Relaxed structures: I23 Bi12SiO20(110) on R-3m B(11-20)

1 cell of Bi12SiO20(110) on 2 of B(11-20), with [1-11] along [1-100]; the film is strained by +1.4% and −2.8% in the plane and +1.0% along its normal. The learned potential PET-MAD placed the film on the substrate, for up to three pairs of terminations. DFT then relaxed up to 6 Å on each side of the interface, with the rest of the substrate held and the rest of the film rigid, and the same atoms of each slab alone.

The interface (168 B, 36 Bi, 60 O and 3 Si atoms), relaxed in r2SCAN+rVV10:
267
Lattice="-4.7586 7.0191 0 -5.3161 -7.0191 0 0 0 53.76" pbc="T T F"
B -4.481 -3.979 7.391
B -5.868 -3.052 7.385
B -4.202 3.04 7.391
B -5.589 3.967 7.385
B -5.87 -4.605 7.91
B -4.484 -2.427 7.913
B -5.591 2.414 7.91
B -4.206 4.593 7.913
B -4.399 -5.178 8.741
B -3.462 -3.578 8.706
B -6.886 -3.448 8.703
B -5.95 -1.849 8.737
B -4.12 1.841 8.741
B -3.183 3.441 8.706
B -6.607 3.571 8.703
B -5.671 5.17 8.737
B -5.996 -4.714 9.584
B -4.353 -2.314 9.588
B -6.804 -0.569 9.585
B -1.766 -0.569 9.585
B -8.306 0.564 9.582
B -3.268 0.564 9.582
B -5.717 2.305 9.584
B -4.074 4.705 9.588
B -4.441 -4.03 10.135
B -5.907 -2.997 10.128
B -4.162 2.989 10.135
B -5.628 4.022 10.128
B -8.39 -1.13 10.197
B -3.352 -1.13 10.197
B -6.717 1.127 10.2
B -1.68 1.127 10.2
B -6.896 -1.541 11.088
B -1.859 -1.541 11.088
B -5.875 -0.088 11.089
B -0.837 -0.088 11.089
B -9.234 0.085 11.086
B -4.197 0.085 11.086
B -8.213 1.535 11.086
B -3.176 1.535 11.086
B -8.408 -1.172 11.954
B -3.371 -1.172 11.954
B -6.703 1.17 11.958
B -1.665 1.17 11.958
B -4.457 -4.028 12.082
B -5.896 -2.991 12.082
B -4.178 2.991 12.082
B -5.617 4.028 12.082
B -6.837 -0.519 12.521
B -1.799 -0.519 12.521
B -8.275 0.519 12.521
B -3.238 0.519 12.521
B -6.019 -4.688 12.655
B -4.334 -2.331 12.655
B -5.74 2.331 12.655
B -4.055 4.688 12.655
B -4.494 -5.06 13.525
B -3.488 -3.58 13.525
B -6.866 -3.439 13.525
B -5.86 -1.959 13.525
B -4.215 1.96 13.525
B -3.209 3.44 13.525
B -6.587 3.58 13.525
B -5.581 5.06 13.525
B -6.019 -4.688 14.397
B -4.334 -2.331 14.397
B -5.74 2.331 14.397
B -4.055 4.688 14.397
B -6.837 -0.519 14.53
B -1.799 -0.519 14.53
B -8.275 0.519 14.53
B -3.238 0.519 14.53
B -4.457 -4.028 14.969
B -5.896 -2.991 14.969
B -4.178 2.991 14.969
B -5.617 4.028 14.969
B -8.399 -1.179 15.102
B -3.361 -1.179 15.102
B -6.713 1.179 15.102
B -1.676 1.179 15.102
B -6.873 -1.55 15.973
B -1.836 -1.55 15.973
B -5.867 -0.07 15.973
B -0.83 -0.07 15.973
B -9.245 0.07 15.973
B -4.208 0.07 15.973
B -8.239 1.55 15.973
B -3.202 1.55 15.973
B -8.399 -1.179 16.845
B -3.361 -1.179 16.845
B -6.713 1.179 16.845
B -1.676 1.179 16.845
B -4.457 -4.028 16.978
B -5.896 -2.991 16.978
B -4.178 2.991 16.978
B -5.617 4.028 16.978
B -6.837 -0.519 17.417
B -1.799 -0.519 17.417
B -8.275 0.519 17.417
B -3.238 0.519 17.417
B -6.019 -4.688 17.55
B -4.334 -2.331 17.55
B -5.74 2.331 17.55
B -4.055 4.688 17.55
B -4.494 -5.06 18.422
B -3.488 -3.58 18.422
B -6.866 -3.439 18.422
B -5.86 -1.959 18.422
B -4.215 1.96 18.422
B -3.209 3.44 18.422
B -6.587 3.58 18.422
B -5.581 5.06 18.422
B -6.019 -4.688 19.293
B -4.334 -2.331 19.293
B -5.74 2.331 19.293
B -4.055 4.688 19.293
B -6.837 -0.519 19.426
B -1.799 -0.519 19.426
B -8.275 0.519 19.426
B -3.238 0.519 19.426
B -4.462 -4.027 19.875
B -5.899 -2.991 19.872
B -4.173 2.993 19.857
B -5.615 4.023 19.862
B -8.403 -1.18 20.015
B -3.369 -1.17 19.976
B -6.711 1.173 20.006
B -1.667 1.175 20.003
B -1.855 -1.554 20.834
B -6.886 -1.543 20.875
B -5.876 -0.083 20.872
B -0.822 -0.073 20.858
B -9.234 0.068 20.889
B -4.212 0.067 20.858
B -8.228 1.534 20.886
B -3.18 1.542 20.867
B -3.38 -1.181 21.714
B -8.381 -1.151 21.785
B -6.713 1.134 21.763
B -1.668 1.152 21.762
B -5.585 4.01 21.807
B -4.48 -4.034 21.885
B -5.91 -3.002 21.866
B -4.133 2.998 21.86
B -1.781 -0.582 22.279
B -3.267 0.548 22.32
B -4.36 -2.324 22.436
B -6.797 -0.568 22.381
B -8.291 0.564 22.388
B -5.701 2.301 22.394
B -6.033 -4.72 22.504
B -4.045 4.691 22.478
B -6.584 3.546 23.223
B -5.621 5.079 23.201
B -4.43 -5.137 23.303
B -3.476 -3.559 23.278
B -6.861 -3.431 23.346
B -5.912 -1.847 23.258
B -4.147 1.87 23.272
B -3.215 3.443 23.349
B -5.613 2.425 24.031
B -5.881 -4.579 24.232
B -4.354 -2.239 24.181
B -4.152 4.687 24.23
B -5.81 -3 24.628
B -4.365 -3.947 24.717
Bi -2.501 -0.445 24.73
B -5.747 4.039 24.655
B -4.183 2.971 24.784
O -8.935 -1.598 25.345
O -6.275 4.607 25.841
O -3.841 -4.359 26.002
Bi -8.265 0.41 26.018
O -3.804 2.792 26.15
Bi -4.901 0.741 26.803
O -5.278 -6.808 27.083
O -2.899 0.145 27.071
Bi -4.521 4.553 27.283
Bi -6.611 -5.1 27.391
O -5.465 -1.382 27.418
Bi -3.481 -2.877 27.474
O -6.418 2.954 27.893
O -7.419 0.058 28.269
O -7.703 -2.621 28.446
Si -6.639 -1.383 28.57
O -4.762 -4.163 28.677
O -4.516 1.374 28.776
O -1.578 1.205 29.482
Bi -3.263 -0.117 29.828
Bi -6.328 2.095 29.767
O -5.903 -1.387 30.032
Bi -9.829 -0.243 30.025
O -5.065 3.795 30.355
O -2.981 -3.019 30.529
Bi -4.941 -3.675 30.828
Bi -3.133 3.43 31.04
O -9.012 1.25 31.218
O -1.415 -0.557 31.446
O -4.039 1.088 31.372
O -8.593 -1.422 31.497
Bi -6.789 -0.369 32.191
Bi -6.5 4.577 32.286
O -6.477 -2.251 33.033
O -3.567 -1.429 33.002
O -3.943 3.145 33.097
O -4.158 -4.084 33.313
Bi -3.274 0.711 33.447
Bi -5.056 -6.034 33.656
O -7.91 0.191 33.978
O -5.206 0.41 34.162
Bi -4.859 -2.485 34.465
O -5.464 5.555 34.454
Bi -3.245 4.3 34.678
Bi -6.343 2.191 34.845
O -6.851 -4.11 34.972
O -4.788 -5.668 35.829
Si -1.589 -1.405 35.843
O -2.508 -0.042 35.848
O -4.469 2.847 35.843
O -2.554 -2.737 35.904
O -6.667 1.308 36.709
Bi -6.582 -4.945 36.869
Bi -8.357 -0.102 37.003
Bi -4.74 -0.279 37.215
O -5.36 5.619 37.161
O -5.335 -3.212 37.504
O -2.709 3.993 37.707
Bi -4.662 3.344 38.021
Bi -3.412 -3.589 38.233
O -3.975 1.25 38.411
O -6.452 -0.557 38.638
O -9.076 1.088 38.565
O -3.556 -1.422 38.69
Bi -1.752 -0.369 39.383
Bi -6.779 -2.442 39.478
O -8.604 -1.429 40.195
O -6.198 4.768 40.226
O -4.222 -3.874 40.29
O -3.88 2.935 40.505
Bi -8.312 0.711 40.639
Bi -4.777 0.985 40.848
O -2.841 0.244 41.155
O -5.482 -6.608 41.379
O -5.804 -1.59 41.602
Bi -4.612 4.534 41.658
Bi -3.503 -2.719 41.881
Bi -6.62 -4.877 42.017
O -6.601 2.893 42.189
Si -6.58 -1.417 43.039
O -7.442 -0.026 43.005
O -4.515 1.343 42.967
O -4.733 -4.128 43.078
O -7.654 -2.691 43.231
O -1.621 1.406 43.924
Bi -6.297 1.915 44.066
O -5.502 -1.428 44.254
Bi -3.316 0.006 44.389
Bi -9.659 -0.149 44.631
O -5.065 3.772 44.59
O -2.903 -2.918 45.059
Bi -4.853 -3.607 45.173
Bi -3.032 3.429 45.242
O -8.867 1.446 45.621
O -4.046 1.47 45.661
O -1.456 -0.483 45.801
O -3.797 5.314 46.172
Bi -5.955 4.592 46.415

The strained slab of I23 Bi12SiO20(110) alone (36 Bi, 60 O and 3 Si atoms), relaxed in r2SCAN+rVV10:
99
Lattice="-4.7586 7.0191 0 -5.3161 -7.0191 0 0 0 34.56" pbc="T T F"
Bi -1.18 -0.508 6.735
O -9.134 -1.354 6.982
O -6.287 4.55 7.278
O -4.27 -4.528 7.427
O -3.71 2.609 7.6
Bi -8.218 0.463 7.883
Bi -4.706 0.744 7.961
O -2.837 -0.118 8.099
O -5.506 -6.729 8.537
Bi -3.503 -3.018 8.619
Bi -4.519 4.219 8.551
O -5.629 -1.455 8.773
Bi -6.572 -4.772 9.071
O -6.554 2.719 9.194
O -7.612 -0.162 9.996
O -4.526 1.187 10.036
O -4.744 -4.259 10.141
Si -6.575 -1.478 10.088
O -7.513 -2.827 10.162
O -1.671 1.238 10.909
Bi -6.317 2.004 11.13
Bi -3.315 -0.21 11.232
O -5.69 -1.371 11.465
Bi -4.516 6.648 11.463
O -5.052 3.689 11.707
O -2.97 -3.167 11.968
Bi -4.947 -3.775 12.255
Bi -3.139 3.33 12.467
O -9.018 1.15 12.646
O -4.045 0.988 12.799
O -8.6 -1.522 12.925
O -1.421 -0.657 12.873
Bi -6.796 -0.469 13.618
Bi -6.506 4.477 13.713
O -3.573 -1.529 14.429
O -6.483 -2.351 14.461
O -3.949 3.045 14.524
O -4.165 -4.184 14.74
Bi -3.281 0.611 14.874
Bi -5.062 -6.134 15.083
O -7.916 0.091 15.406
O -5.212 0.31 15.589
Bi -4.865 -2.585 15.893
O -5.47 5.455 15.882
Bi -3.251 4.2 16.106
Bi -6.349 2.091 16.272
O -6.857 -4.21 16.399
O -4.794 -5.768 17.256
O -2.56 -2.837 17.332
Si -1.595 -1.505 17.27
O -2.514 -0.142 17.275
O -4.476 2.747 17.27
O -6.674 1.208 18.136
Bi -6.588 -5.045 18.296
Bi -8.363 -0.202 18.43
Bi -4.746 -0.379 18.642
O -5.366 5.519 18.588
O -5.341 -3.312 18.931
O -2.715 3.893 19.134
Bi -4.668 3.244 19.448
Bi -3.418 -3.689 19.66
O -3.981 1.15 19.838
O -9.083 0.988 19.992
O -3.562 -1.522 20.117
O -6.459 -0.657 20.065
Bi -1.758 -0.469 20.81
Bi -6.785 -2.542 20.906
O -8.611 -1.529 21.622
O -4.228 -3.974 21.717
O -6.204 4.668 21.653
O -3.886 2.835 21.933
Bi -8.318 0.611 22.066
Bi -4.783 0.885 22.275
O -2.847 0.144 22.582
O -5.488 -6.708 22.806
O -5.81 -1.69 23.029
Bi -4.618 4.434 23.086
Bi -3.509 -2.819 23.308
Bi -6.627 -4.977 23.444
O -6.608 2.793 23.616
O -7.449 -0.126 24.432
O -4.522 1.243 24.395
O -4.739 -4.228 24.505
Si -6.586 -1.517 24.466
O -7.66 -2.791 24.658
O -1.628 1.306 25.351
Bi -6.304 1.815 25.493
O -5.508 -1.528 25.682
Bi -3.322 -0.094 25.816
O -5.072 3.672 26.017
Bi -9.665 -0.249 26.058
O -2.91 -3.018 26.486
Bi -4.859 -3.707 26.6
Bi -3.039 3.329 26.669
O -8.873 1.346 27.049
O -4.052 1.37 27.088
O -1.462 -0.583 27.228
O -3.803 5.214 27.599
Bi -5.961 4.492 27.842
